Relaxed point defects in SnHfO4 (P2/c)

Each is one defect in a periodic cell, named by the atoms that it adds and removes. Nearby atoms may have rearranged, and its site needn't be the most stable one. Unless it was free, the lattice is the bulk crystal's, which may come from another functional.

One O vacancy (Hf16O63Sn16, charge +2), loosely relaxed in r2SCAN:
95
Lattice="9.657 -5.7399 0.0321 -9.657 -5.7399 -0.0321 0.2382 -5.7399 -10.467" pbc="T T T"
O -5.706 -12.118 -10.107
O 3.967 -12.075 -10.06
O -5.935 -9.231 -10.062
O -1.119 -9.238 -10.051
O -1.085 -14.987 -10.03
O -0.858 -12.128 -10.043
O 3.726 -9.227 -10.024
O -0.852 -6.379 -10.011
Hf -2.21 -13.362 -9.161
Hf 2.6 -13.315 -9.249
Sn -4.627 -10.55 -9.199
Sn 0.197 -10.515 -9.163
Sn 5.055 -10.497 -9.154
Hf -2.252 -7.641 -9.206
Hf 2.625 -7.623 -9.15
Sn 0.231 -16.254 -9.129
O 1.541 -14.943 -8.274
O -3.352 -9.245 -8.301
O 1.484 -9.211 -8.256
O -3.549 -12.113 -8.249
O 1.31 -12.096 -8.246
O 6.158 -12.068 -8.229
O 6.369 -9.244 -8.247
O 1.319 -6.345 -8.159
O -5.754 -10.853 -7.477
O -0.931 -10.869 -7.458
O -1.211 -8.064 -7.478
O -5.902 -7.92 -7.509
O -1.14 -13.734 -7.424
O 3.934 -10.831 -7.433
O 3.677 -7.998 -7.417
O -0.778 -5.08 -7.317
Hf -6.878 -9.377 -6.703
Hf -2.306 -9.66 -6.567
Sn 0.067 -6.864 -6.612
Sn 0.159 -12.441 -6.548
Hf 2.581 -9.605 -6.54
Hf 7.413 -9.564 -6.512
Sn 4.959 -6.715 -6.515
Sn -4.609 -6.629 -6.55
O 1.449 -13.799 -5.681
O -3.356 -7.981 -5.695
O 1.463 -7.93 -5.658
O -3.632 -10.873 -5.63
O 1.244 -10.868 -5.626
O 6.104 -10.839 -5.583
O 6.291 -7.989 -5.629
O -1.196 -9.215 -4.854
O -5.814 -6.373 -4.88
O -0.87 -6.318 -4.856
O -0.989 -12.102 -4.847
O -6.063 -9.243 -4.844
O 3.61 -9.219 -4.792
O 3.766 -6.332 -4.838
O -1.176 -3.473 -4.794
Hf -7.161 -7.604 -3.952
Sn -4.76 -10.514 -3.935
Sn 0.081 -10.527 -3.929
Sn 4.916 -10.517 -3.908
Hf -2.323 -7.647 -3.943
Hf 2.501 -7.639 -3.88
Hf 7.322 -7.591 -3.886
Sn -0.054 -4.738 -3.743
O -3.42 -9.226 -3.079
O -3.661 -6.383 -3.055
O 1.381 -3.513 -3.071
O 1.162 -12.113 -3.006
O 1.383 -9.234 -3.037
O 6.223 -9.227 -3.038
O 5.971 -6.361 -3.008
O 1.141 -6.319 -3.035
O -5.876 -5.138 -2.251
O -1.058 -10.876 -2.22
O -6.116 -8.006 -2.232
O -1.261 -8.006 -2.212
O 3.546 -7.994 -2.16
O 3.767 -5.107 -2.205
O -1.268 -2.274 -2.192
O -1.137 -5.174 -2.135
Hf -2.376 -9.599 -1.31
Hf 2.449 -9.644 -1.303
Sn -4.794 -6.731 -1.345
Sn 0.009 -6.732 -1.282
Sn 4.841 -6.68 -1.306
Hf 2.439 -3.856 -1.287
Hf -2.448 -3.84 -1.296
Sn 0.018 -0.965 -1.292
O 1.326 -8.011 -0.453
O 1.113 -10.876 -0.369
O -3.492 -8.002 -0.44
O 6.12 -7.99 -0.423
O -3.736 -5.14 -0.425
O 1.1 -5.136 -0.405
O 5.943 -5.121 -0.391
O 1.321 -2.263 -0.417

One Hf vacancy (Hf15O64Sn16, charge -4), loosely relaxed in r2SCAN:
95
Lattice="9.657 -5.7399 0.0321 -9.657 -5.7399 -0.0321 0.2382 -5.7399 -10.467" pbc="T T T"
O 3.84 -11.673 -10.378
O -1.139 -14.986 -10.052
O -5.66 -12.099 -10.078
O -5.745 -9.278 -10.128
O -0.852 -6.406 -10.065
O -0.833 -12.139 -10.005
O -1.099 -9.256 -10.039
O 3.797 -9.104 -9.974
Sn 0.185 -16.253 -9.178
Hf -2.203 -13.382 -9.165
Sn -4.595 -10.513 -9.155
Sn 5.023 -10.541 -9.176
Hf -2.207 -7.642 -9.168
Hf 2.624 -7.553 -9.15
Sn 0.225 -10.542 -9.123
O -3.558 -12.146 -8.267
O 6.081 -12.14 -8.297
O 6.346 -9.255 -8.261
O -3.27 -9.247 -8.281
O 1.45 -9.103 -8.327
O 1.25 -6.36 -8.255
O 1.335 -15.018 -8.206
O 1.408 -11.671 -7.919
O -5.79 -10.908 -7.497
O -1.004 -5.152 -7.462
O -1.17 -13.714 -7.403
O -1.014 -10.852 -7.432
O 3.988 -10.794 -7.413
O -1.155 -7.972 -7.413
O 3.627 -8.02 -7.412
O -5.855 -8.063 -7.318
Hf -7.093 -9.436 -6.753
Hf 2.444 -9.741 -6.665
Sn -4.701 -6.695 -6.573
Sn 0.168 -12.42 -6.528
Hf -2.257 -9.572 -6.519
Hf 7.385 -9.605 -6.511
Sn 0.17 -6.667 -6.541
Sn 4.929 -6.736 -6.548
O -3.62 -10.859 -5.697
O -3.35 -7.959 -5.665
O 1.418 -8.032 -5.7
O 1.419 -13.727 -5.603
O 6.059 -10.868 -5.598
O 6.272 -7.993 -5.642
O 1.241 -5.105 -5.642
O 1.191 -10.836 -5.51
O 3.575 -9.289 -4.885
O -1.009 -12.112 -4.815
O -6.078 -9.267 -4.816
O -1.217 -9.242 -4.77
O -5.828 -6.4 -4.82
O -0.976 -6.363 -4.83
O 3.862 -6.439 -4.822
O -1.207 -3.516 -4.799
Sn -4.746 -10.531 -4.011
Hf 2.483 -7.722 -3.959
Sn 0.097 -10.532 -3.855
Sn 4.848 -10.525 -3.91
Hf -7.132 -7.722 -3.908
Hf -2.325 -7.593 -3.933
Hf 7.333 -7.643 -3.901
Sn 0.161 -4.786 -3.924
O 1.429 -9.267 -3.05
O -3.432 -9.242 -3.096
O 1.147 -12.18 -3.011
O 6.216 -9.256 -3.035
O -3.673 -6.363 -3.036
O 1.18 -6.4 -3.047
O 6.017 -6.372 -3.019
O 1.434 -3.548 -2.948
O 3.818 -5.094 -2.323
O -1.029 -10.858 -2.17
O -6.067 -8.031 -2.166
O -1.299 -7.959 -2.201
O 3.589 -7.987 -2.232
O -5.889 -5.104 -2.224
O -1.05 -5.128 -2.236
O -1.264 -2.254 -2.193
Hf -2.392 -9.572 -1.346
Sn -4.819 -6.666 -1.325
Sn 0.053 -6.696 -1.294
Sn 4.84 -6.679 -1.306
Hf -2.377 -3.866 -1.322
Sn 0.079 -0.996 -1.286
Hf 2.564 -4 -1.168
Hf 2.445 -9.436 -1.113
O 1.207 -8.063 -0.548
O -3.494 -7.971 -0.453
O 1.141 -10.908 -0.369
O 6.178 -7.974 -0.431
O -3.645 -5.152 -0.404
O 1.021 -5.055 -0.42
O 6.023 -5.113 -0.401
O 1.38 -2.279 -0.421

One Hf vacancy (Hf15O64Sn16, charge -3, atomic moments summing to 0.8 μB), loosely relaxed in r2SCAN:
95
Lattice="9.657 -5.7399 0.0321 -9.657 -5.7399 -0.0321 0.2382 -5.7399 -10.467" pbc="T T T"
O 3.833 -11.69 -10.375
O -1.133 -14.988 -10.056
O -5.667 -12.093 -10.084
O -5.747 -9.275 -10.11
O -0.853 -6.411 -10.068
O -0.822 -12.146 -10.006
O -1.102 -9.26 -10.039
O 3.798 -9.106 -9.983
Sn 0.176 -16.268 -9.185
Hf -2.201 -13.386 -9.163
Sn 5.021 -10.537 -9.178
Hf -2.208 -7.649 -9.169
Sn -4.586 -10.529 -9.147
Sn 0.227 -10.539 -9.121
Hf 2.624 -7.559 -9.149
O -3.558 -12.152 -8.263
O 6.07 -12.146 -8.296
O 6.35 -9.259 -8.262
O -3.277 -9.248 -8.277
O 1.45 -9.103 -8.321
O 1.337 -15.013 -8.223
O 1.258 -6.351 -8.25
O 1.413 -11.682 -7.921
O -5.794 -10.908 -7.495
O -0.995 -5.15 -7.462
O -1.163 -13.713 -7.405
O -1.011 -10.852 -7.435
O 3.986 -10.802 -7.414
O -1.158 -7.974 -7.415
O 3.63 -8.024 -7.41
O -5.847 -8.086 -7.29
Hf 2.446 -9.735 -6.657
Hf -7.133 -9.485 -6.74
Sn -4.681 -6.673 -6.563
Sn 0.166 -12.416 -6.524
Hf -2.255 -9.576 -6.519
Hf 7.395 -9.597 -6.512
Sn 0.167 -6.678 -6.542
Sn 4.93 -6.74 -6.542
O -3.621 -10.859 -5.696
O -3.355 -7.957 -5.667
O 1.421 -8.029 -5.689
O 1.424 -13.732 -5.615
O 6.069 -10.858 -5.594
O 6.273 -7.994 -5.64
O 1.241 -5.108 -5.642
O 1.194 -10.833 -5.504
O 3.566 -9.286 -4.867
O -1.01 -12.105 -4.815
O -6.064 -9.255 -4.845
O -1.218 -9.233 -4.769
O -5.821 -6.397 -4.829
O -0.974 -6.358 -4.832
O 3.858 -6.43 -4.819
O -1.202 -3.508 -4.8
Sn -4.739 -10.525 -4.009
Hf 2.49 -7.706 -3.954
Sn 0.09 -10.526 -3.856
Sn 4.857 -10.52 -3.911
Hf -7.14 -7.702 -3.915
Hf -2.324 -7.588 -3.933
Hf 7.334 -7.64 -3.902
Sn 0.153 -4.78 -3.925
O -3.431 -9.233 -3.095
O 1.15 -12.17 -3.012
O 1.415 -9.255 -3.018
O 6.21 -9.247 -3.033
O -3.674 -6.358 -3.034
O 1.174 -6.397 -3.038
O 6.019 -6.365 -3.019
O 1.442 -3.544 -2.968
O 3.815 -5.092 -2.325
O -1.031 -10.859 -2.169
O -6.071 -8.027 -2.178
O -1.292 -7.959 -2.198
O 3.585 -7.993 -2.22
O -5.889 -5.108 -2.226
O -1.059 -5.118 -2.242
O -1.265 -2.255 -2.193
Hf -2.395 -9.574 -1.345
Sn -4.815 -6.678 -1.325
Sn 0.034 -6.672 -1.304
Sn 4.844 -6.678 -1.312
Hf -2.385 -3.858 -1.322
Sn 0.076 -0.999 -1.29
Hf 2.558 -3.99 -1.18
Hf 2.488 -9.488 -1.127
O 1.205 -8.081 -0.574
O -3.491 -7.973 -0.451
O 1.144 -10.905 -0.372
O 6.172 -7.973 -0.429
O -3.654 -5.15 -0.404
O 1.023 -5.061 -0.421
O 6.014 -5.113 -0.399
O 1.379 -2.282 -0.424

One Sn vacancy (Hf16O64Sn15, charge -4), loosely relaxed in r2SCAN:
95
Lattice="9.657 -5.7399 0.0321 -9.657 -5.7399 -0.0321 0.2382 -5.7399 -10.467" pbc="T T T"
O -0.982 -6.451 -10.195
O -1.171 -14.87 -10.122
O -5.663 -12.103 -10.078
O -0.869 -12.083 -10.063
O -5.887 -9.227 -10.061
O 3.942 -12.102 -10.044
O -1.105 -9.246 -10.025
O 3.728 -9.234 -10.024
Hf -2.164 -13.45 -9.219
Sn -4.593 -10.526 -9.178
Sn 0.208 -10.516 -9.158
Hf -2.152 -7.541 -9.163
Hf 2.567 -7.541 -9.154
Hf 2.581 -13.45 -9.098
Sn 5.008 -10.526 -9.139
O -3.525 -12.103 -8.273
O 1.285 -12.083 -8.254
O -3.312 -9.235 -8.293
O 1.521 -9.246 -8.292
O 6.304 -9.227 -8.257
O 1.588 -14.869 -8.194
O 6.079 -12.102 -8.239
O 1.397 -6.452 -8.123
O -5.725 -10.846 -7.468
O -1.177 -13.704 -7.406
O -0.92 -10.848 -7.448
O 3.89 -10.836 -7.409
O -5.932 -7.97 -7.403
O -1.134 -8.026 -7.429
O 3.701 -8 -7.423
O -1.121 -5.248 -7.241
Sn 0.155 -12.446 -6.56
Hf -7.138 -9.62 -6.629
Hf -2.259 -9.581 -6.576
Hf 7.424 -9.608 -6.551
Hf 2.553 -9.543 -6.55
Sn 0.147 -6.637 -6.597
Sn -4.67 -6.676 -6.542
Sn 4.993 -6.693 -6.547
O 1.44 -13.725 -5.652
O 1.228 -10.844 -5.66
O -3.356 -7.973 -5.682
O -3.596 -10.84 -5.648
O 6.033 -10.831 -5.601
O 1.439 -7.981 -5.645
O 6.25 -7.965 -5.601
O 1.228 -5.108 -5.579
O -1.002 -12.107 -4.87
O -1.216 -9.258 -4.813
O -6.034 -9.228 -4.82
O 3.61 -9.225 -4.797
O -5.82 -6.366 -4.83
O -0.939 -6.432 -4.753
O 3.842 -6.365 -4.827
O -1.221 -3.496 -4.786
Hf -7.159 -7.653 -3.962
Sn -4.739 -10.516 -3.941
Sn 0.105 -10.542 -3.94
Sn 4.918 -10.506 -3.909
Hf -2.319 -7.653 -3.922
Hf 2.495 -7.618 -3.919
Hf 7.34 -7.618 -3.9
Sn 0.074 -4.801 -3.911
O 1.117 -12.173 -3.097
O -3.444 -9.228 -3.062
O 1.4 -9.236 -3.064
O -3.658 -6.367 -3.052
O 6.226 -9.225 -3.021
O 1.181 -6.367 -2.98
O 5.994 -6.364 -2.991
O 1.394 -3.518 -3.037
O -1.05 -10.847 -2.272
O -5.854 -5.091 -2.25
O -6.123 -7.973 -2.201
O -1.262 -7.984 -2.199
O 3.585 -7.965 -2.218
O -1.05 -5.103 -2.191
O 3.775 -5.099 -2.202
O -1.261 -2.241 -2.205
Hf -2.34 -9.62 -1.253
Hf 2.412 -9.608 -1.268
Sn -4.808 -6.676 -1.341
Sn 0.024 -6.706 -1.291
Sn 4.843 -6.693 -1.272
Hf -2.375 -3.804 -1.299
Hf 2.437 -3.841 -1.275
Sn 0.03 -0.897 -1.254
O 1.3 -10.989 -0.611
O -3.547 -7.971 -0.479
O 1.355 -7.964 -0.445
O 6.134 -8 -0.395
O -3.712 -5.097 -0.441
O 1.098 -5.108 -0.402
O 5.902 -5.106 -0.383
O 1.311 -2.287 -0.421

One Sn vacancy (Hf16O64Sn15, charge -3, atomic moments summing to 0.8 μB), loosely relaxed in r2SCAN:
95
Lattice="9.657 -5.7399 0.0321 -9.657 -5.7399 -0.0321 0.2382 -5.7399 -10.467" pbc="T T T"
O -0.956 -6.444 -10.181
O -1.174 -14.876 -10.109
O -5.671 -12.101 -10.086
O -0.868 -12.085 -10.067
O -5.885 -9.224 -10.06
O 3.951 -12.103 -10.045
O -1.102 -9.238 -10.019
O 3.729 -9.232 -10.03
Hf -2.168 -13.437 -9.216
Sn -4.596 -10.526 -9.175
Sn 0.208 -10.519 -9.159
Hf 2.584 -7.561 -9.188
Hf 2.585 -13.436 -9.102
Sn 5.012 -10.526 -9.142
Hf -2.167 -7.56 -9.131
O -3.534 -12.103 -8.273
O -3.313 -9.232 -8.288
O 1.519 -9.238 -8.298
O 6.301 -9.224 -8.257
O 1.592 -14.876 -8.207
O 1.284 -12.086 -8.25
O 6.087 -12.101 -8.232
O 1.372 -6.442 -8.137
O -5.745 -10.852 -7.474
O -0.925 -10.851 -7.45
O -1.179 -13.71 -7.405
O 3.891 -10.831 -7.416
O -5.932 -7.968 -7.407
O -1.13 -8.034 -7.421
O 3.675 -7.981 -7.435
O -1.125 -5.264 -7.281
Sn 0.148 -12.447 -6.557
Hf -7.135 -9.609 -6.624
Hf -2.264 -9.593 -6.562
Hf 2.547 -9.556 -6.553
Hf 7.419 -9.607 -6.552
Sn 0.126 -6.647 -6.568
Sn -4.671 -6.676 -6.54
Sn 4.987 -6.694 -6.546
O 1.44 -13.723 -5.656
O 1.221 -10.841 -5.659
O -3.356 -7.974 -5.681
O 1.439 -7.974 -5.654
O -3.604 -10.845 -5.65
O 6.034 -10.829 -5.603
O 6.249 -7.971 -5.608
O 1.215 -5.105 -5.6
O -1.004 -12.103 -4.864
O -1.216 -9.256 -4.81
O -6.034 -9.229 -4.822
O 3.608 -9.222 -4.805
O -5.82 -6.36 -4.833
O -0.949 -6.425 -4.751
O 3.838 -6.364 -4.829
O -1.223 -3.497 -4.794
Hf -7.152 -7.651 -3.966
Sn -4.739 -10.517 -3.941
Sn 0.103 -10.537 -3.936
Sn 4.918 -10.499 -3.909
Hf -2.326 -7.652 -3.918
Hf 2.499 -7.62 -3.916
Hf 7.336 -7.621 -3.903
Sn 0.076 -4.797 -3.914
O 1.127 -12.165 -3.099
O -3.443 -9.229 -3.06
O 1.401 -9.237 -3.057
O -3.659 -6.361 -3.05
O 6.228 -9.223 -3.013
O 1.183 -6.363 -2.986
O 5.998 -6.364 -2.989
O 1.394 -3.515 -3.041
O -1.037 -10.844 -2.251
O -6.123 -7.975 -2.202
O -1.262 -7.983 -2.195
O 3.586 -7.971 -2.211
O -5.856 -5.089 -2.248
O -1.043 -5.101 -2.191
O 3.783 -5.105 -2.201
O -1.262 -2.235 -2.197
Hf -2.343 -9.609 -1.257
Hf 2.417 -9.607 -1.266
Sn -4.808 -6.675 -1.343
Sn 0.031 -6.707 -1.293
Sn 4.849 -6.694 -1.273
Hf 2.441 -3.853 -1.289
Hf -2.368 -3.816 -1.297
Sn 0.051 -0.908 -1.283
O 1.305 -11.006 -0.573
O -3.548 -7.968 -0.475
O 1.358 -7.97 -0.444
O 6.159 -7.982 -0.384
O -3.714 -5.091 -0.434
O 1.104 -5.111 -0.4
O 5.922 -5.113 -0.376
O 1.308 -2.294 -0.429

One interstitial O atom (Hf16O65Sn16, charge -2), loosely relaxed in r2SCAN:
97
Lattice="9.657 -5.7399 0.0321 -9.657 -5.7399 -0.0321 0.2382 -5.7399 -10.467" pbc="T T T"
O 4.041 -12.127 -10.187
O -1.052 -14.937 -10.058
O -0.903 -12.068 -10.071
O 3.75 -9.224 -10.06
O -5.711 -12.102 -10.014
O -5.901 -9.183 -9.995
O -1.061 -9.222 -10.011
O -0.839 -6.35 -10.027
Sn 5.04 -10.55 -9.2
Hf -2.171 -7.62 -9.15
Sn 0.212 -16.216 -9.103
Hf -2.177 -13.388 -9.115
Hf 2.723 -13.197 -9.053
Sn -4.621 -10.502 -9.129
Sn 0.225 -10.523 -9.098
Hf 2.609 -7.68 -9.126
O 1.134 -12.217 -8.264
O 6.368 -9.279 -8.318
O -3.288 -9.218 -8.285
O 1.316 -6.358 -8.25
O 1.552 -14.945 -8.247
O -3.533 -12.113 -8.242
O 6.16 -12.067 -8.199
O 1.572 -9.269 -8.22
O 3.534 -11.252 -7.884
O -1.214 -13.788 -7.357
O -5.738 -10.877 -7.425
O -0.937 -10.866 -7.416
O -5.906 -8.045 -7.394
O -1.118 -7.992 -7.416
O 3.74 -8.033 -7.414
O -0.932 -5.131 -7.388
Hf -7.068 -9.585 -6.562
Sn 0.117 -12.481 -6.512
Hf 2.848 -9.717 -6.509
Hf -2.249 -9.585 -6.518
Sn 0.237 -6.739 -6.539
Sn 5.006 -6.717 -6.501
Sn -4.662 -6.639 -6.547
Hf 7.168 -9.756 -6.441
O 4.991 -10.256 -6.279
O -3.574 -10.875 -5.652
O -3.421 -8.055 -5.701
O 1.571 -8.038 -5.7
O 1.462 -13.735 -5.636
O 1.295 -10.876 -5.641
O 6.295 -8.014 -5.599
O 1.294 -5.128 -5.618
O -3.006 -5.6 -5.115
O -0.959 -12.095 -4.799
O -6.041 -9.227 -4.795
O -1.216 -9.208 -4.805
O -5.777 -6.395 -4.814
O 3.88 -6.376 -4.797
O -1.206 -3.523 -4.816
O -0.692 -6.536 -4.738
O 3.524 -9.262 -4.593
Sn -4.695 -10.492 -3.956
Hf -2.372 -7.432 -4.016
Sn 0.132 -10.467 -3.945
Sn 4.985 -10.543 -3.925
Hf 7.401 -7.663 -3.887
Hf -7.155 -7.613 -3.927
Hf 2.493 -7.616 -3.916
Sn 0.121 -4.793 -3.931
O -3.419 -9.168 -3.095
O 1.179 -12.075 -3.005
O 1.34 -9.158 -2.96
O 6.245 -9.221 -2.987
O 6.056 -6.355 -3.041
O 1.386 -3.468 -3.035
O -3.691 -6.372 -2.868
O 1.265 -6.282 -2.909
O -1.022 -10.805 -2.216
O -6.131 -7.972 -2.177
O 3.583 -7.959 -2.174
O -1.294 -7.9 -2.212
O -5.878 -5.079 -2.19
O -1.027 -5.093 -2.22
O 3.842 -5.067 -2.218
O -1.239 -2.23 -2.158
Hf -2.365 -9.499 -1.363
Sn 4.938 -6.693 -1.358
Sn -4.841 -6.68 -1.251
Sn 0.049 -6.69 -1.276
Hf -2.365 -3.873 -1.28
Hf 2.447 -3.879 -1.316
Sn 0.049 -0.896 -1.285
Hf 2.477 -9.519 -1.245
O 1.119 -10.803 -0.366
O -3.505 -7.975 -0.395
O 6.22 -7.968 -0.404
O -3.733 -5.074 -0.363
O 5.993 -5.091 -0.424
O 1.336 -2.235 -0.413
O 1.387 -7.915 -0.349
O 1.122 -5.093 -0.339

One interstitial O atom (Hf16O65Sn16, charge -1, atomic moments summing to 0.9 μB), loosely relaxed in r2SCAN:
97
Lattice="9.657 -5.7399 0.0321 -9.657 -5.7399 -0.0321 0.2382 -5.7399 -10.467" pbc="T T T"
O 4.008 -12.118 -10.165
O -1.048 -14.941 -10.058
O -0.896 -12.066 -10.08
O -5.708 -12.108 -10.008
O -5.91 -9.197 -10.01
O -1.062 -9.225 -10.008
O 3.756 -9.225 -10.045
O -0.839 -6.354 -10.035
Sn 5.052 -10.546 -9.194
Hf -2.17 -7.623 -9.154
Sn 0.213 -16.234 -9.117
Hf -2.18 -13.373 -9.138
Hf 2.683 -13.241 -9.097
Sn -4.622 -10.503 -9.125
Sn 0.223 -10.525 -9.108
Hf 2.619 -7.676 -9.111
O 1.537 -14.956 -8.256
O 1.161 -12.197 -8.258
O 6.117 -12.117 -8.25
O 6.385 -9.263 -8.336
O -3.296 -9.222 -8.27
O -3.533 -12.115 -8.241
O 1.548 -9.26 -8.21
O 1.314 -6.367 -8.234
O 3.57 -11.167 -7.795
O -1.195 -13.768 -7.377
O -5.753 -10.89 -7.432
O -0.936 -10.86 -7.417
O -5.939 -8.067 -7.437
O 3.753 -8.073 -7.39
O -1.122 -7.991 -7.412
O -0.929 -5.132 -7.403
Hf -7.087 -9.605 -6.563
Sn -4.708 -6.712 -6.603
Sn 0.122 -12.473 -6.51
Hf 2.745 -9.704 -6.504
Hf 7.274 -9.666 -6.476
Hf -2.245 -9.581 -6.519
Sn 0.212 -6.734 -6.528
Sn 5.005 -6.712 -6.5
O 5.238 -10.389 -6.336
O -3.589 -10.846 -5.653
O -3.39 -7.973 -5.695
O 1.54 -8.037 -5.679
O 1.478 -13.722 -5.644
O 1.267 -10.865 -5.632
O 6.302 -7.998 -5.596
O 1.275 -5.134 -5.614
O -3.005 -5.363 -5.045
O -0.974 -12.078 -4.807
O -6.027 -9.216 -4.816
O -1.219 -9.198 -4.792
O -0.802 -6.466 -4.766
O -5.764 -6.354 -4.845
O 3.872 -6.374 -4.8
O -1.152 -3.458 -4.811
O 3.592 -9.26 -4.665
Hf -2.366 -7.489 -3.961
Sn -4.707 -10.497 -3.948
Sn 0.112 -10.476 -3.927
Hf -7.136 -7.611 -3.933
Hf 2.504 -7.621 -3.911
Hf 7.397 -7.648 -3.871
Sn 0.119 -4.774 -3.925
Sn 4.962 -10.53 -3.833
O -3.416 -9.184 -3.083
O 1.182 -12.088 -3.014
O 1.371 -9.186 -2.989
O 6.235 -9.196 -2.954
O 1.234 -6.314 -2.95
O 6.043 -6.349 -3.027
O 1.408 -3.471 -3.036
O -3.695 -6.388 -2.874
O -1.022 -10.825 -2.208
O -6.115 -7.977 -2.182
O 3.582 -7.981 -2.177
O -1.283 -7.928 -2.208
O -5.889 -5.103 -2.176
O -1.032 -5.097 -2.224
O 3.825 -5.084 -2.215
O -1.235 -2.24 -2.151
Hf -2.363 -9.536 -1.343
Sn 0.044 -6.687 -1.288
Sn 4.922 -6.704 -1.34
Hf -2.365 -3.872 -1.269
Hf 2.457 -3.872 -1.304
Sn 0.059 -0.92 -1.286
Hf 2.459 -9.541 -1.248
Sn -4.835 -6.702 -1.234
O 1.121 -10.823 -0.371
O -3.495 -7.987 -0.405
O 6.209 -7.977 -0.397
O 1.368 -7.937 -0.374
O -3.735 -5.088 -0.362
O 1.122 -5.099 -0.352
O 5.982 -5.103 -0.42
O 1.347 -2.242 -0.399

One interstitial Hf atom (Hf17O64Sn16, charge +4), loosely relaxed in r2SCAN:
97
Lattice="9.657 -5.7399 0.0321 -9.657 -5.7399 -0.0321 0.2382 -5.7399 -10.467" pbc="T T T"
O 3.764 -14.927 -10.118
O -5.707 -12.08 -10.064
O -0.856 -6.335 -10.09
O -1.067 -14.955 -10.031
O -0.889 -12.082 -10.037
O 3.929 -12.04 -10.028
O -1.109 -9.221 -10.045
O 3.765 -9.192 -10.022
Sn 0.212 -16.25 -9.166
Hf -2.19 -13.372 -9.156
Hf 2.621 -13.37 -9.177
Sn -4.617 -10.468 -9.22
Sn 0.216 -10.483 -9.169
Hf -2.203 -7.605 -9.201
Sn 5.053 -10.462 -9.106
Hf 2.632 -7.601 -9.126
O 1.494 -14.952 -8.304
O 1.325 -12.077 -8.298
O 6.134 -12.082 -8.266
O -3.499 -12.045 -8.301
O -3.332 -9.195 -8.306
O 1.539 -9.219 -8.288
O 6.327 -9.185 -8.173
O 1.281 -6.332 -8.244
O -5.78 -10.844 -7.518
O -0.884 -10.83 -7.472
O -5.994 -8.046 -7.479
O -1.18 -7.979 -7.456
O -1.187 -13.712 -7.375
O 3.925 -10.885 -7.428
O 3.701 -7.985 -7.367
O -0.915 -5.064 -7.417
Sn 5 -6.609 -6.651
Sn 0.22 -12.436 -6.633
Hf -7.144 -9.625 -6.597
Hf -2.251 -9.606 -6.592
Hf 2.572 -9.645 -6.605
Sn -4.65 -6.787 -6.645
Sn 0.096 -6.687 -6.58
Hf 7.406 -9.594 -6.492
O 1.403 -13.792 -5.678
O 1.366 -8.052 -5.731
O -3.361 -8.018 -5.663
O 1.314 -10.889 -5.642
O 6.054 -10.891 -5.604
O -3.645 -10.849 -5.647
O 6.251 -7.908 -5.475
O 1.297 -5.26 -5.517
O -0.918 -11.992 -4.982
O -6.1 -9.31 -4.85
O -5.833 -6.547 -4.943
O 3.636 -9.33 -4.763
O -1.173 -9.238 -4.848
O 3.859 -6.526 -4.776
O -0.982 -6.359 -4.823
O -1.194 -3.402 -4.766
Sn 0.151 -10.5 -3.974
Hf -7.21 -7.709 -3.952
Hf 2.095 -7.481 -4.01
Sn -4.738 -10.447 -3.948
Hf 4.93 -8.104 -3.916
Hf -2.257 -7.704 -3.943
Sn -4.733 -5.218 -3.942
Sn 0.038 -4.758 -3.892
Hf 7.765 -7.449 -3.814
O 6.189 -9.355 -3.059
O 1.384 -9.159 -3.084
O 1.153 -12.117 -3.049
O -3.37 -9.314 -3.048
O 5.99 -6.532 -3.049
O 1.368 -3.506 -3.015
O -3.637 -6.555 -2.95
O 1.1 -6.272 -2.905
O -1.126 -11.029 -2.367
O 3.605 -7.92 -2.349
O -5.875 -5.164 -2.255
O -1.212 -8.062 -2.187
O -6.105 -8.022 -2.232
O -1.122 -5.154 -2.222
O 3.835 -5.114 -2.213
O -1.179 -2.322 -2.129
Hf -2.325 -9.63 -1.303
Hf 2.448 -9.599 -1.328
Hf -2.382 -3.909 -1.26
Hf 2.447 -3.866 -1.269
Sn 0.091 -0.957 -1.281
Sn -4.816 -6.794 -1.247
Sn -0.026 -6.704 -1.239
Sn 4.847 -6.615 -1.178
O 1.097 -10.806 -0.453
O 1.382 -7.973 -0.491
O 6.146 -7.99 -0.46
O -3.474 -8.055 -0.416
O -3.734 -5.151 -0.435
O 1.075 -5.095 -0.402
O 1.372 -2.241 -0.406
O 5.97 -5.108 -0.344
